Relaxed crystal structures

Zn2P2O7 (C2/m), relaxed in r2SCAN:
{"group": "C2/m", "cell": {"a": 6.564, "b": 8.264, "c": 4.512, "beta": 104.86}, "sites": [["Zn", "4g", 0, 0.3094, 0], ["P", "4i", 0.2157, 0, 0.4071], ["O", "2c", 0, 0, 0.5], ["O", "4i", 0.382, 0, 0.7136], ["O", "8j", 0.2224, 0.153, 0.222]]}
